Relaxed structures: Pm-3m LuMg(100) on Fm-3m CaSe(100)

5 cells of LuMg(100) on 4 of CaSe(100), with [02-1] along [011]; the film is strained by +0.9% and +0.9% in the plane and −0.9% along its normal. The learned potential PET-MAD placed the film on the substrate, for up to three pairs of terminations. DFT then relaxed up to 6 Å on each side of the interface, with the rest of the substrate held and the rest of the film rigid, and the same atoms of each slab alone.

The interface (28 Ca, 20 Lu, 20 Mg and 28 Se atoms), relaxed in r2SCAN+rVV10:
96
Lattice="8.3727 0 0 0 8.3727 0 0 0 48" pbc="T T F"
Se 2.094 2.092 7.406
Se 6.28 2.092 7.406
Se 2.094 6.279 7.406
Se 6.28 6.279 7.406
Ca 0.001 4.185 7.518
Ca 4.187 4.185 7.518
Ca 0.001 8.372 7.518
Ca 4.187 8.372 7.518
Se 4.185 -0.001 10.412
Se 8.371 -0.001 10.412
Ca 2.094 2.093 10.371
Ca 6.28 2.093 10.371
Se 4.185 4.186 10.412
Se 8.371 4.186 10.412
Ca 2.094 6.279 10.371
Ca 6.28 6.279 10.371
Ca 0 0 13.35
Ca 4.186 0 13.35
Se 2.093 2.093 13.35
Se 6.279 2.093 13.35
Ca 0 4.186 13.35
Ca 4.186 4.186 13.35
Se 2.093 6.279 13.35
Se 6.279 6.279 13.35
Se 0 0 16.31
Se 4.186 0 16.31
Ca 2.093 2.093 16.31
Ca 6.279 2.093 16.31
Se 0 4.186 16.31
Se 4.186 4.186 16.31
Ca 2.093 6.279 16.31
Ca 6.279 6.279 16.31
Ca 0 0 19.27
Ca 4.186 0 19.27
Se 2.093 2.093 19.27
Se 6.279 2.093 19.27
Ca 0 4.186 19.27
Ca 4.186 4.186 19.27
Se 2.093 6.279 19.27
Se 6.279 6.279 19.27
Ca 2.086 2.091 22.157
Ca 6.273 2.091 22.242
Se 4.196 4.204 22.225
Se 8.347 4.2 22.227
Ca 2.086 6.278 22.241
Ca 6.274 6.278 22.165
Se 4.199 8.354 22.226
Se 8.349 8.352 22.228
Se 2.078 2.088 25.027
Ca 4.193 0.121 25.105
Ca 8.339 4.056 25.105
Ca 4.046 4.202 25.101
Ca 0.111 8.348 25.109
Se 6.263 2.089 25.305
Se 2.08 6.277 25.305
Se 6.269 6.277 25.959
Lu 2.066 2.091 27.814
Lu 6.833 0.436 27.987
Lu 5.65 3.709 27.99
Lu 0.414 5.67 27.995
Lu 3.686 6.854 27.982
Mg 4.42 1.201 29.663
Mg 8.064 2.944 29.665
Mg 2.926 4.447 29.67
Mg 1.184 8.091 29.658
Mg 6.234 6.263 29.86
Lu 7.047 0.445 31.471
Lu 2.056 2.077 31.543
Lu 5.432 3.705 31.472
Lu 0.421 5.457 31.471
Lu 3.681 7.071 31.472
Mg 4.565 1.239 33.266
Mg 7.914 2.914 33.266
Mg 2.89 4.588 33.266
Mg 6.239 6.263 33.266
Mg 1.216 7.938 33.266
Lu 7.077 0.402 35.105
Lu 2.053 2.077 35.105
Lu 5.402 3.751 35.105
Lu 0.379 5.426 35.105
Lu 3.727 7.1 35.105
Mg 4.568 1.239 36.903
Mg 7.917 2.914 36.903
Mg 2.893 4.588 36.903
Mg 6.242 6.263 36.903
Mg 1.219 7.937 36.903
Lu 7.08 0.402 38.736
Lu 2.056 2.076 38.736
Lu 5.405 3.751 38.736
Lu 0.382 5.426 38.736
Lu 3.731 7.1 38.736
Mg 4.568 1.238 40.611
Mg 7.917 2.913 40.611
Mg 2.894 4.587 40.611
Mg 6.243 6.262 40.611
Mg 1.219 7.936 40.611

The strained slab of Pm-3m LuMg(100) alone (20 Lu and 20 Mg atoms), relaxed in r2SCAN+rVV10:
40
Lattice="8.3727 0 0 0 8.3727 0 0 0 25.92" pbc="T T F"
Lu 7.058 0.398 6.69
Lu 2.035 2.073 6.69
Lu 5.384 3.747 6.69
Lu 0.36 5.422 6.69
Lu 3.709 7.096 6.69
Mg 4.546 1.235 8.413
Mg 7.896 2.91 8.413
Mg 2.872 4.584 8.413
Mg 6.221 6.259 8.413
Mg 1.197 7.933 8.413
Lu 7.058 0.398 10.21
Lu 2.035 2.072 10.21
Lu 5.384 3.747 10.21
Lu 0.36 5.422 10.21
Lu 3.709 7.096 10.21
Mg 4.546 1.235 11.996
Mg 7.895 2.91 11.996
Mg 2.872 4.584 11.996
Mg 6.221 6.259 11.996
Mg 1.197 7.933 11.996
Lu 7.058 0.398 13.836
Lu 2.034 2.072 13.836
Lu 5.383 3.747 13.836
Lu 0.36 5.421 13.836
Lu 3.709 7.096 13.836
Mg 4.549 1.235 15.633
Mg 7.898 2.909 15.633
Mg 2.875 4.584 15.633
Mg 6.224 6.259 15.633
Mg 1.2 7.933 15.633
Lu 7.061 0.398 17.466
Lu 2.038 2.072 17.466
Lu 5.387 3.747 17.466
Lu 0.363 5.421 17.466
Lu 3.712 7.096 17.466
Mg 4.549 1.234 19.341
Mg 7.898 2.908 19.341
Mg 2.875 4.583 19.341
Mg 6.224 6.257 19.341
Mg 1.2 7.932 19.341

The interface (28 Ca, 20 Lu, 20 Mg and 28 Se atoms), relaxed in r2SCAN+rVV10:
96
Lattice="8.3727 0 0 0 8.3727 0 0 0 48" pbc="T T F"
Se 2.094 2.092 7.337
Se 6.28 2.092 7.337
Se 2.094 6.279 7.337
Se 6.28 6.279 7.337
Ca 0.001 4.185 7.449
Ca 4.187 4.185 7.449
Ca 0.001 8.372 7.449
Ca 4.187 8.372 7.449
Se 4.185 -0.001 10.344
Se 8.371 -0.001 10.344
Ca 2.094 2.093 10.302
Ca 6.28 2.093 10.302
Se 4.185 4.186 10.344
Se 8.371 4.186 10.344
Ca 2.094 6.279 10.302
Ca 6.28 6.279 10.302
Ca 0 0 13.281
Ca 4.186 0 13.281
Se 2.093 2.093 13.281
Se 6.279 2.093 13.281
Ca 0 4.186 13.281
Ca 4.186 4.186 13.281
Se 2.093 6.279 13.281
Se 6.279 6.279 13.281
Se 0 0 16.241
Se 4.186 0 16.241
Ca 2.093 2.093 16.241
Ca 6.279 2.093 16.241
Se 0 4.186 16.241
Se 4.186 4.186 16.241
Ca 2.093 6.279 16.241
Ca 6.279 6.279 16.241
Ca 0 0 19.202
Ca 4.186 0 19.202
Se 2.093 2.093 19.202
Se 6.279 2.093 19.202
Ca 0 4.186 19.202
Ca 4.186 4.186 19.202
Se 2.093 6.279 19.202
Se 6.279 6.279 19.202
Se 4.188 0.002 22.141
Ca 2.109 2.095 22.15
Se 0.003 4.188 22.142
Ca 2.096 6.268 22.147
Ca 6.269 6.281 22.148
Se 0.002 0.002 22.158
Ca 6.282 2.109 22.15
Se 4.189 4.188 22.151
Ca 4.19 0.005 25.042
Ca 0.011 4.19 25.043
Ca 0.001 0.004 25.07
Se 2.154 2.068 25.119
Se 6.316 2.153 25.119
Ca 4.194 4.192 25.118
Se 2.069 6.233 25.11
Se 6.233 6.315 25.112
Mg 3.102 1.846 27.799
Mg 6.579 3.106 27.802
Mg 1.849 5.353 27.786
Mg 5.344 6.579 27.79
Mg 0.05 0.044 28.355
Lu 4.216 4.225 29.826
Lu 5.786 0.813 29.883
Lu 0.818 2.676 29.883
Lu 7.627 5.789 29.884
Lu 2.672 7.621 29.887
Mg 0.042 0.042 31.614
Mg 3.358 1.761 31.703
Mg 6.686 3.36 31.702
Mg 1.76 5.092 31.709
Mg 5.091 6.686 31.707
Lu 5.899 0.876 33.467
Lu 0.876 2.551 33.467
Lu 4.225 4.225 33.467
Lu 7.574 5.9 33.467
Lu 2.55 7.574 33.467
Mg 0.038 0.039 35.306
Mg 3.387 1.714 35.306
Mg 6.736 3.388 35.306
Mg 1.713 5.063 35.306
Mg 5.062 6.737 35.306
Lu 5.898 0.877 37.115
Lu 0.874 2.551 37.115
Lu 4.223 4.226 37.115
Lu 7.572 5.901 37.115
Lu 2.549 7.575 37.115
Mg 0.042 0.043 38.922
Mg 3.392 1.718 38.922
Mg 6.74 3.392 38.922
Mg 1.717 5.067 38.922
Mg 5.066 6.741 38.922
Lu 5.904 0.877 40.725
Lu 0.881 2.552 40.725
Lu 4.23 4.227 40.725
Lu 7.579 5.901 40.725
Lu 2.555 7.576 40.725

The strained slab of Pm-3m LuMg(100) alone (20 Lu and 20 Mg atoms), relaxed in r2SCAN+rVV10:
40
Lattice="8.3727 0 0 0 8.3727 0 0 0 25.92" pbc="T T F"
Mg 0.052 0.055 6.532
Mg 3.401 1.729 6.532
Mg 6.75 3.404 6.532
Mg 1.727 5.079 6.532
Mg 5.076 6.753 6.532
Lu 5.913 0.892 8.493
Lu 0.889 2.567 8.493
Lu 4.239 4.241 8.493
Lu 7.588 5.916 8.493
Lu 2.564 7.59 8.493
Mg 0.052 0.055 10.304
Mg 3.401 1.729 10.304
Mg 6.75 3.404 10.304
Mg 1.726 5.079 10.304
Mg 5.075 6.753 10.304
Lu 5.913 0.892 12.085
Lu 0.889 2.567 12.085
Lu 4.238 4.241 12.085
Lu 7.587 5.916 12.085
Lu 2.564 7.59 12.085
Mg 0.052 0.055 13.924
Mg 3.401 1.73 13.924
Mg 6.75 3.404 13.924
Mg 1.726 5.079 13.924
Mg 5.075 6.753 13.924
Lu 5.911 0.893 15.733
Lu 0.888 2.567 15.733
Lu 4.237 4.242 15.733
Lu 7.586 5.916 15.733
Lu 2.562 7.591 15.733
Mg 0.056 0.059 17.54
Mg 3.405 1.734 17.54
Mg 6.754 3.408 17.54
Mg 1.73 5.083 17.54
Mg 5.08 6.757 17.54
Lu 5.918 0.893 19.343
Lu 0.894 2.568 19.343
Lu 4.243 4.242 19.343
Lu 7.592 5.917 19.343
Lu 2.569 7.592 19.343
